Relaxed crystal structures

NbMoO5Cl (P21/m), relaxed in r2SCAN+rVV10:
{"group": "P2_1/m", "cell": {"a": 3.876, "b": 3.651, "c": 16.415, "beta": 90.76}, "sites": [["Nb", "2e", 0.5244, 0.25, 0.4125], ["Mo", "2e", 0.9324, 0.25, 0.0898], ["O", "2e", 0.977, 0.25, 0.1909], ["O", "2e", 0.4835, 0.25, 0.0757], ["O", "2e", 0.006, 0.75, 0.0563], ["O", "2e", 0.4681, 0.75, 0.4614], ["O", "2e", 0.985, 0.25, 0.4014], ["Cl", "2e", 0.4788, 0.75, 0.2981]]}

Nb2Mo2O11 (Imm2), relaxed in r2SCAN+rVV10:
{"group": "Imm2", "cell": {"a": 3.743, "b": 26.512, "c": 3.946}, "sites": [["Nb", "4d", 0, 0.0712, 0.053], ["Mo", "4d", 0, 0.3243, 0.4027], ["O", "2a", 0, 0, 1.003], ["O", "4d", 0, 0.0737, 0.5053], ["O", "4d", 0, 0.409, 0.4904], ["O", "4d", 0, 0.1563, 0.9814], ["O", "4d", 0, 0.3311, 0.9661], ["O", "4d", 0, 0.2617, 0.4568]]}

Nb2Mo3O13Cl2 (Pm), relaxed in r2SCAN+rVV10:
{"group": "Pm", "cell": {"a": 3.947, "b": 20.584, "c": 3.764, "beta": 89.89}, "sites": [["Nb", "2c", 0.053, 0.0917, 0], ["Mo", "2c", 0.9039, 0.2257, 0.5002], ["Mo", "1b", 0.5508, 0.5, 0.0784], ["O", "1a", 0.003, 0, 0.0001], ["O", "2c", 0.5052, 0.0951, -0.0001], ["O", "2c", 0.9917, 0.1166, 0.5], ["O", "2c", 0.9804, 0.2011, 0.0001], ["O", "2c", 0.4659, 0.2174, 0.5002], ["O", "2c", 0.9583, 0.306, 0.5003], ["O", "1b", 0.9823, 0.5, 0.0472], ["O", "1b", 0.4833, 0.5, 0.5358], ["Cl", "2c", 0.4543, 0.391, -0.0005]]}

NbMoO5Cl (P21), relaxed in r2SCAN+rVV10:
{"group": "P2_1", "cell": {"a": 3.96, "b": 3.855, "c": 17.017, "beta": 96.38}, "sites": [["Nb", "2a", 0.1045, 0.25, 0.078], ["Mo", "2a", 0.0585, 0.3463, 0.2971], ["O", "2a", 0.0307, 0.7504, 0.0491], ["O", "2a", 0.5534, 0.2484, 0.0768], ["O", "2a", 0.0969, 0.264, 0.189], ["O", "2a", 0.627, 0.3062, 0.297], ["O", "2a", 0.1148, 0.7917, 0.2964], ["Cl", "2a", 0.217, 0.2569, 0.4291]]}

NbMoO5Br (P21), relaxed in r2SCAN+rVV10:
{"group": "P2_1", "cell": {"a": 3.955, "b": 3.849, "c": 17.609, "beta": 96.05}, "sites": [["Nb", "2a", 0.1019, 0.25, 0.0755], ["Mo", "2a", 0.0521, 0.3435, 0.2873], ["O", "2a", 0.0291, 0.7504, 0.0474], ["O", "2a", 0.5518, 0.2483, 0.0744], ["O", "2a", 0.0926, 0.2634, 0.1828], ["O", "2a", 0.6196, 0.3043, 0.2879], ["O", "2a", 0.1084, 0.7911, 0.2873], ["Br", "2a", 0.2132, 0.2548, 0.4243]]}

NbWO5Br (P21), relaxed in r2SCAN:
{"group": "P2_1", "cell": {"a": 3.939, "b": 3.828, "c": 18.062, "beta": 95.94}, "sites": [["Nb", "2a", 0.0979, 0.25, 0.0747], ["W", "2a", 0.065, 0.3199, 0.2831], ["O", "2a", 0.027, 0.75, 0.0462], ["O", "2a", 0.5499, 0.2484, 0.0736], ["O", "2a", 0.0922, 0.2603, 0.1797], ["O", "2a", 0.6218, 0.2907, 0.2833], ["O", "2a", 0.1141, 0.7822, 0.2826], ["Br", "2a", 0.2097, 0.2556, 0.4179]]}

Nb2O4BrCl (Pmn21), relaxed in r2SCAN:
{"group": "Pmn2_1", "cell": {"a": 3.658, "b": 19.469, "c": 3.893}, "sites": [["Nb", "2a", 0, 0.1847, 0.04], ["Nb", "2a", 0, 0.6678, 0.4703], ["O", "2a", 0, 0.1767, 0.4986], ["O", "2a", 0, 0.7751, 0.4822], ["O", "2a", 0, 0.6592, 0.0122], ["O", "2a", 0, 0.2914, 0.0258], ["Br", "2a", 0, 0.9213, 0.4956], ["Cl", "2a", 0, 0.4294, 0.0112]]}

Nb2O4BrCl (Pmn21), relaxed in r2SCAN+rVV10:
{"group": "Pmn2_1", "cell": {"a": 3.653, "b": 18.783, "c": 3.871}, "sites": [["Nb", "2a", 0, 0.1827, 0.04], ["Nb", "2a", 0, 0.6646, 0.4778], ["O", "2a", 0, 0.1738, 0.5027], ["O", "2a", 0, 0.7755, 0.4825], ["O", "2a", 0, 0.6549, 0.0155], ["O", "2a", 0, 0.293, 0.033], ["Br", "2a", 0, 0.9269, 0.4989], ["Cl", "2a", 0, 0.4358, 0.0155]]}

Nb2O4BrCl (Pmn21), relaxed in r2SCAN+rVV10:
{"group": "Pmn2_1", "cell": {"a": 3.824, "b": 19.861, "c": 3.961}, "sites": [["Nb", "2a", 0, 0.1908, 0.055], ["Nb", "2a", 0, 0.6758, 0.4082], ["O", "2a", 0, 0.1928, 0.5016], ["O", "2a", 0, 0.7846, 0.4896], ["O", "2a", 0, 0.2995, -0.0269], ["O", "2a", 0, 0.6783, 0.9619], ["Br", "2a", 0, 0.0685, 0.9874], ["Cl", "2a", 0, 0.5613, 0.4748]]}

Nb2O4BrCl (P-1), relaxed in r2SCAN+rVV10:
{"group": "P-1", "cell": {"a": 3.871, "b": 7.304, "c": 9.666, "alpha": 89.5, "beta": 101.9, "gamma": 90.01}, "sites": [["Nb", "2i", 0.1106, 0.1217, 0.1524], ["Nb", "2i", 0.1081, 0.6247, 0.1509], ["O", "2i", 0.5819, 0.1213, 0.1696], ["O", "2i", 0.5806, 0.6253, 0.1704], ["O", "2i", 0.0128, 0.3747, 0.0696], ["O", "2i", 0.0075, 0.8738, 0.0667], ["Br", "2i", 0.1797, 0.3697, 0.3687], ["Cl", "2i", 0.1755, 0.873, 0.3519]]}
